Relaxed structures from a DFT study of Mg on Ti's site next to a vacancy of O in TiO2 (I41/amd)

They can include metastable forms and reference structures, such as a clean host or a free molecule. Learned potentials proposed many of the starting structures, and made any amorphous part.

A periodic cell (MgO107Ti53), relaxed in HSE06:
161
Lattice="-3.7593 7.5187 9.5863 -7.5187 3.7593 -9.5863 -13.1577 -1.8797 4.7931" pbc="T T T"
Ti -9.391 3.746 -7.186
O -11.283 3.744 -6.777
O -7.514 3.768 -6.768
O -13.164 3.712 -5.221
O -9.398 3.715 -5.216
Ti -11.283 3.615 -4.828
Ti -15.035 3.771 -4.796
Ti -7.519 3.759 -4.792
O -11.286 5.528 -4.456
O -11.27 1.836 -4.368
O -18.772 1.887 -4.359
O -15.037 1.889 -4.368
O -7.503 1.876 -4.369
O -3.711 1.876 -4.384
O -7.563 5.645 -4.385
O -11.278 7.548 -3.046
O -18.805 3.766 -2.82
O -15.051 3.777 -2.826
O -11.275 3.766 -2.833
O -7.526 3.763 -2.82
Ti -18.792 1.87 -2.394
Ti -15.046 1.882 -2.41
Ti -11.267 1.873 -2.374
Ti -7.516 1.877 -2.403
Ti -3.758 1.871 -2.407
Ti -15.044 5.65 -2.403
Ti -7.527 5.647 -2.412
Ti -11.278 5.656 -2.401
O -16.916 1.893 -1.973
O -13.161 1.924 -1.988
O -9.396 1.881 -1.981
O -5.641 1.884 -1.979
O -16.926 5.643 -1.975
O -13.152 5.683 -1.993
O -9.411 5.674 -1.997
O -11.277 5.687 -0.458
O -18.795 1.883 -0.407
O -15.037 1.939 -0.423
O -11.277 1.925 -0.431
O -7.523 1.876 -0.417
O -3.754 1.882 -0.428
O -18.808 5.635 -0.415
O -15.036 5.646 -0.427
O -7.527 5.638 -0.434
O -11.28 9.399 -0.25
Ti -16.918 1.883 0.003
Ti -9.395 1.887 0.004
Ti -5.645 1.874 -0.003
Ti -1.89 1.864 -0.003
Ti -13.172 2.038 -0.03
Ti -16.928 5.647 0.001
Ti -20.686 5.661 0.006
Ti -13.17 5.713 -0.002
Ti -9.392 5.656 0.006
Ti -13.13 9.412 -0.004
Ti -9.429 9.4 0
O -13.157 0.121 0.337
O -9.452 -0.002 0.41
O -5.658 0.003 0.42
O -1.902 0.005 0.426
O -16.924 3.765 0.42
O -13.138 3.817 0.418
O -9.403 3.771 0.416
O -5.65 3.759 0.403
O -16.94 7.51 0.428
O -13.184 7.528 0.436
O -9.372 7.517 0.44
O -16.916 1.877 1.972
O -13.156 1.891 1.96
O -9.396 1.884 1.967
O -5.642 1.88 1.975
O -1.871 1.88 1.969
O -20.662 5.637 1.976
O -16.913 5.636 1.98
O -9.392 5.638 1.977
O -5.643 5.634 1.958
O -13.143 5.651 1.983
O -16.925 9.395 1.987
O -13.168 9.401 2.014
O -9.375 9.401 2.018
Ti -13.154 -0.011 2.393
Ti -9.401 -0.007 2.383
Ti -5.652 -0.004 2.385
Ti -16.918 3.763 2.386
Ti -13.141 3.775 2.426
Ti -9.387 3.764 2.396
Ti -5.635 3.768 2.37
Ti -20.717 7.519 2.438
Ti -16.937 7.519 2.412
Ti -13.158 7.534 2.43
Ti -9.386 7.534 2.41
O -15.029 -0.025 2.796
O -11.287 -0.019 2.797
O -7.525 0.015 2.809
O -3.761 3.727 2.752
O -18.799 3.759 2.805
O -15.034 3.761 2.809
O -11.266 3.761 2.822
O -7.51 3.754 2.823
O -18.78 7.517 2.838
O -15.034 7.505 2.831
O -11.264 7.522 2.829
O -7.503 7.516 2.833
O -22.496 7.521 2.88
O -13.156 -0.035 4.333
O -9.404 0.016 4.366
O -16.918 3.748 4.368
O -13.151 3.767 4.368
O -9.387 3.757 4.38
O -5.601 3.852 4.364
O -20.643 7.518 4.415
O -16.903 7.509 4.39
O -13.148 7.508 4.386
O -9.382 7.513 4.389
Ti -3.763 3.47 4.739
Ti -11.267 -0.004 4.797
Ti -15.044 3.735 4.775
Ti -18.801 3.76 4.773
Ti -11.261 3.761 4.805
Ti -7.507 3.782 4.797
Ti -18.81 7.524 4.798
Ti -15.049 7.46 4.792
Ti -11.268 7.51 4.799
Ti -7.506 7.501 4.799
O -15.013 1.871 5.189
O -11.29 1.878 5.21
O -7.47 1.892 5.2
O -18.792 5.632 5.209
O -15.025 5.621 5.207
O -11.266 5.636 5.22
O -7.512 5.639 5.223
O -15.046 3.747 6.75
O -11.294 3.755 6.772
O -7.545 3.76 6.769
O -18.796 7.524 6.789
O -15.043 7.508 6.79
O -11.288 7.517 6.778
O -7.541 7.522 6.774
Ti -15.038 1.882 7.172
Ti -11.287 1.874 7.193
Ti -18.789 5.626 7.169
Ti -15.034 5.62 7.189
Ti -11.27 5.639 7.207
Ti -7.487 5.639 7.232
Mg -3.761 5.644 7.324
O -13.169 1.875 7.619
O -13.177 5.636 7.622
O -9.428 5.634 7.629
O -16.922 5.656 7.555
O -5.705 5.642 7.67
O -15.077 1.962 9.157
O -18.756 5.548 9.17
O -15.084 5.543 9.166
O -11.309 5.639 9.181
O -7.561 5.637 9.207
Ti -16.921 5.936 9.536
Ti -13.161 5.624 9.592
Ti -9.396 5.63 9.591
O -13.167 3.758 10.016
O -16.916 5.624 11.343
O -13.142 5.644 11.568

A periodic cell (MgO107Ti53), relaxed in DD-r2SCAN (16.6% exact exchange):
161
Lattice="-3.7584 7.5168 9.5413 -7.5168 3.7584 -9.5413 -13.1544 -1.8792 4.7706" pbc="T T T"
Ti -9.391 3.745 -7.151
O -11.28 3.745 -6.751
O -7.513 3.765 -6.742
O -13.16 3.712 -5.188
O -9.397 3.716 -5.183
Ti -11.28 3.619 -4.8
Ti -15.03 3.769 -4.772
Ti -7.517 3.758 -4.769
O -11.267 1.836 -4.353
O -15.033 1.887 -4.354
O -7.503 1.875 -4.355
O -3.707 1.873 -4.37
O -11.283 5.533 -4.439
O -7.563 5.643 -4.371
O -18.765 1.885 -4.344
O -11.275 7.547 -3.017
O -18.801 3.763 -2.799
O -15.046 3.774 -2.805
O -11.272 3.766 -2.813
O -7.524 3.762 -2.799
Ti -18.788 1.868 -2.382
Ti -15.042 1.88 -2.397
Ti -11.266 1.871 -2.363
Ti -7.515 1.876 -2.391
Ti -3.757 1.871 -2.395
Ti -15.04 5.647 -2.39
Ti -7.525 5.644 -2.4
Ti -11.276 5.658 -2.387
O -16.911 1.892 -1.969
O -13.157 1.921 -1.984
O -9.394 1.88 -1.977
O -5.639 1.883 -1.976
O -16.921 5.641 -1.973
O -13.149 5.68 -1.987
O -9.408 5.671 -1.992
O -18.79 1.882 -0.397
O -15.032 1.935 -0.413
O -11.275 1.922 -0.42
O -7.521 1.873 -0.407
O -3.754 1.882 -0.418
O -18.803 5.631 -0.406
O -15.033 5.642 -0.417
O -7.525 5.635 -0.424
O -11.275 5.685 -0.446
O -11.277 9.396 -0.244
Ti -16.913 1.881 0.003
Ti -9.394 1.885 0.005
Ti -5.643 1.872 -0.003
Ti -1.889 1.862 -0.002
Ti -13.168 2.031 -0.026
Ti -16.923 5.645 0.002
Ti -20.681 5.659 0.007
Ti -13.167 5.709 0.001
Ti -9.39 5.653 0.007
Ti -13.127 9.409 -0.006
Ti -9.426 9.397 -0.001
O -13.154 0.113 0.331
O -9.452 -0.003 0.402
O -5.654 0.002 0.412
O -1.903 0.004 0.419
O -16.919 3.762 0.412
O -13.134 3.814 0.411
O -9.401 3.768 0.408
O -5.649 3.757 0.395
O -16.936 7.508 0.42
O -13.181 7.526 0.429
O -9.369 7.514 0.432
O -16.912 1.876 1.971
O -13.153 1.886 1.958
O -9.393 1.882 1.966
O -5.641 1.879 1.973
O -1.87 1.879 1.969
O -20.658 5.635 1.974
O -16.908 5.634 1.978
O -13.139 5.648 1.981
O -9.389 5.636 1.976
O -5.642 5.632 1.954
O -16.92 9.392 1.985
O -13.165 9.398 2.012
O -9.373 9.398 2.016
Ti -13.151 -0.016 2.384
Ti -9.398 -0.008 2.374
Ti -5.648 -0.005 2.375
Ti -16.913 3.76 2.375
Ti -13.137 3.773 2.414
Ti -9.385 3.762 2.385
Ti -5.634 3.767 2.359
Ti -20.712 7.517 2.427
Ti -16.932 7.517 2.401
Ti -13.155 7.533 2.418
Ti -9.384 7.532 2.399
O -3.759 3.725 2.733
O -15.025 -0.026 2.778
O -11.283 -0.02 2.78
O -7.523 0.013 2.79
O -18.795 3.757 2.785
O -15.029 3.758 2.789
O -11.263 3.758 2.803
O -7.508 3.751 2.804
O -18.776 7.514 2.819
O -15.031 7.502 2.812
O -11.262 7.52 2.809
O -7.5 7.514 2.813
O -22.494 7.518 2.858
O -13.153 -0.039 4.322
O -9.4 0.018 4.354
O -16.913 3.746 4.354
O -13.147 3.766 4.355
O -9.385 3.752 4.367
O -5.599 3.859 4.352
O -20.64 7.516 4.401
O -16.9 7.508 4.377
O -13.145 7.507 4.374
O -9.38 7.512 4.376
Ti -3.762 3.479 4.719
Ti -18.796 3.759 4.75
Ti -11.265 -0.005 4.776
Ti -15.039 3.734 4.752
Ti -11.258 3.759 4.783
Ti -7.505 3.78 4.776
Ti -18.805 7.522 4.775
Ti -15.044 7.459 4.771
Ti -11.265 7.508 4.777
Ti -7.504 7.497 4.778
O -15.008 1.869 5.159
O -11.29 1.876 5.18
O -7.465 1.891 5.17
O -18.787 5.63 5.178
O -15.022 5.619 5.177
O -11.262 5.634 5.189
O -7.517 5.637 5.193
O -15.041 3.745 6.725
O -11.291 3.754 6.749
O -7.541 3.758 6.745
O -18.791 7.52 6.765
O -15.039 7.505 6.766
O -11.285 7.515 6.753
O -7.539 7.519 6.75
Ti -15.034 1.88 7.138
Ti -18.785 5.624 7.135
Ti -11.285 1.872 7.16
Ti -15.03 5.616 7.155
Ti -11.267 5.637 7.174
Ti -7.485 5.637 7.199
Mg -3.76 5.641 7.292
O -16.917 5.653 7.514
O -13.166 1.873 7.578
O -13.173 5.635 7.581
O -9.424 5.632 7.587
O -5.699 5.64 7.626
O -15.073 1.969 9.122
O -18.751 5.536 9.134
O -15.08 5.531 9.131
O -11.304 5.639 9.145
O -7.556 5.634 9.17
Ti -13.158 5.621 9.548
Ti -9.393 5.628 9.546
Ti -16.917 5.923 9.493
O -13.157 3.756 9.964
O -16.912 5.62 11.304
O -13.139 5.642 11.521

A periodic cell (MgO107Ti53), relaxed in r2SCAN:
161
Lattice="-3.7774 7.5549 9.5809 -7.5549 3.7774 -9.5809 -13.221 -1.8887 4.7904" pbc="T T T"
Ti -9.438 3.764 -7.18
O -11.338 3.766 -6.782
O -7.551 3.785 -6.773
O -13.227 3.728 -5.206
O -9.444 3.734 -5.201
Ti -11.337 3.636 -4.819
Ti -15.107 3.789 -4.792
Ti -7.556 3.778 -4.789
O -11.341 5.561 -4.462
O -11.323 1.844 -4.374
O -18.858 1.894 -4.365
O -15.11 1.897 -4.375
O -7.54 1.885 -4.377
O -3.724 1.883 -4.391
O -7.603 5.672 -4.392
O -11.332 7.59 -3.027
O -18.896 3.782 -2.807
O -15.124 3.794 -2.813
O -11.33 3.787 -2.823
O -7.563 3.781 -2.807
Ti -18.882 1.877 -2.392
Ti -15.117 1.889 -2.408
Ti -11.323 1.88 -2.373
Ti -7.553 1.886 -2.401
Ti -3.776 1.879 -2.405
Ti -15.116 5.675 -2.4
Ti -11.332 5.689 -2.398
Ti -7.563 5.673 -2.41
O -16.997 1.902 -1.98
O -13.224 1.932 -1.997
O -9.442 1.891 -1.99
O -5.668 1.893 -1.987
O -17.007 5.671 -1.985
O -13.216 5.71 -2
O -9.456 5.701 -2.004
O -18.885 1.891 -0.395
O -15.108 1.945 -0.411
O -11.332 1.931 -0.419
O -7.56 1.881 -0.406
O -3.773 1.892 -0.416
O -18.898 5.658 -0.404
O -15.109 5.669 -0.415
O -11.332 5.716 -0.446
O -7.563 5.663 -0.423
O -11.334 9.444 -0.243
Ti -16.999 1.89 0.003
Ti -9.442 1.895 0.005
Ti -5.672 1.883 -0.003
Ti -1.899 1.873 -0.002
Ti -13.235 2.043 -0.026
Ti -20.787 5.689 0.007
Ti -17.009 5.673 0.002
Ti -13.234 5.739 0.001
Ti -9.438 5.682 0.008
Ti -9.473 9.445 0
Ti -13.195 9.457 -0.004
O -13.22 0.113 0.328
O -9.502 -0.004 0.4
O -5.682 0.002 0.41
O -1.913 0.003 0.418
O -17.004 3.781 0.41
O -13.199 3.834 0.409
O -9.449 3.787 0.406
O -5.677 3.776 0.393
O -17.022 7.547 0.418
O -13.249 7.565 0.428
O -9.415 7.552 0.431
O -16.998 1.885 1.983
O -13.219 1.894 1.967
O -9.441 1.891 1.976
O -5.669 1.889 1.985
O -1.88 1.889 1.981
O -20.763 5.665 1.986
O -16.994 5.663 1.989
O -13.206 5.676 1.993
O -9.436 5.664 1.988
O -5.673 5.661 1.965
O -17.005 9.44 1.997
O -13.232 9.445 2.024
O -9.421 9.445 2.028
Ti -13.217 -0.019 2.393
Ti -9.445 -0.008 2.384
Ti -5.676 -0.005 2.385
Ti -16.998 3.779 2.385
Ti -13.203 3.791 2.425
Ti -9.432 3.78 2.396
Ti -5.662 3.786 2.37
Ti -20.816 7.554 2.437
Ti -17.018 7.555 2.411
Ti -13.221 7.57 2.43
Ti -9.431 7.57 2.41
O -3.778 3.747 2.742
O -15.101 -0.026 2.786
O -11.34 -0.02 2.788
O -7.561 0.014 2.798
O -18.89 3.777 2.792
O -15.105 3.777 2.796
O -11.319 3.776 2.81
O -7.546 3.769 2.813
O -15.107 7.54 2.821
O -18.872 7.552 2.828
O -11.319 7.558 2.817
O -7.538 7.553 2.822
O -22.61 7.557 2.866
O -13.219 -0.042 4.342
O -9.448 0.019 4.376
O -16.998 3.764 4.375
O -13.214 3.785 4.376
O -9.433 3.769 4.389
O -5.628 3.885 4.373
O -16.985 7.546 4.399
O -13.211 7.544 4.396
O -20.745 7.552 4.422
O -9.427 7.551 4.398
Ti -3.782 3.498 4.739
Ti -11.322 -0.004 4.796
Ti -18.892 3.778 4.769
Ti -15.116 3.752 4.772
Ti -11.315 3.779 4.803
Ti -7.542 3.8 4.796
Ti -15.121 7.495 4.791
Ti -11.322 7.547 4.797
Ti -7.541 7.536 4.797
Ti -18.9 7.56 4.795
O -15.082 1.878 5.177
O -11.348 1.885 5.198
O -7.499 1.901 5.188
O -15.098 5.647 5.195
O -18.881 5.659 5.196
O -11.318 5.662 5.207
O -7.559 5.665 5.212
O -15.116 3.764 6.755
O -11.35 3.773 6.78
O -7.58 3.778 6.776
O -15.116 7.543 6.799
O -18.886 7.558 6.797
O -11.342 7.553 6.785
O -7.577 7.556 6.782
Ti -15.11 1.89 7.17
Ti -11.341 1.882 7.191
Ti -15.106 5.644 7.186
Ti -18.879 5.651 7.166
Ti -11.323 5.666 7.204
Ti -7.523 5.665 7.228
Mg -3.779 5.67 7.323
O -17.002 5.68 7.542
O -13.232 1.882 7.607
O -13.239 5.665 7.609
O -9.471 5.66 7.616
O -5.727 5.669 7.654
O -15.149 1.984 9.164
O -18.846 5.558 9.176
O -15.156 5.552 9.172
O -11.361 5.668 9.187
O -7.594 5.663 9.212
Ti -17.002 5.951 9.533
Ti -13.225 5.65 9.587
Ti -9.442 5.657 9.586
O -13.219 3.775 10.003
O -16.998 5.644 11.354
O -13.205 5.67 11.573
